Relaxed crystal structures

Rh2IrTe6 (C2/m), relaxed in r2SCAN:
{"group": "C2/m", "cell": {"a": 20.096, "b": 4.02, "c": 5.377, "beta": 90.18}, "sites": [["Rh", "4i", 0.3409, 0, 0.5064], ["Ir", "2a", 0, 0, 0], ["Te", "4i", 0.1211, 0, 0.2092], ["Te", "4i", 0.2187, 0, 0.7374], ["Te", "4i", 0.4558, 0, 0.2801]]}

Co2AsTe2 (P63/mmc), relaxed in r2SCAN:
{"group": "P6_3/mmc", "cell": {"a": 3.626, "c": 18.028}, "sites": [["Co", "4e", 0, 0, 0.1821], ["As", "2c", "1/3", "2/3", 0.25], ["Te", "4f", "1/3", "2/3", 0.6039]]}

RhTe2 (P-3m1), relaxed in r2SCAN:
{"group": "P-3m1", "cell": {"a": 3.937, "c": 5.525}, "sites": [["Rh", "1a", 0, 0, 0], ["Te", "2d", "1/3", "2/3", 0.2481]]}

AuGeTe (Pca21), relaxed in r2SCAN:
{"group": "Pca2_1", "cell": {"a": 6.517, "b": 6.643, "c": 6.53}, "sites": [["Au", "4a", 0.0172, 0.2226, 0], ["Ge", "4a", 0.6173, 0.8774, 0.6262], ["Te", "4a", 0.3806, 0.6352, 0.3877]]}

PdAsTe (P213), relaxed in r2SCAN:
{"group": "P2_13", "cell": {"a": 6.369}, "sites": [["Pd", "4a", 0.2644, 0.2644, 0.2644], ["As", "4a", 0.8695, 0.8695, 0.8695], ["Te", "4a", 0.6285, 0.6285, 0.6285]]}
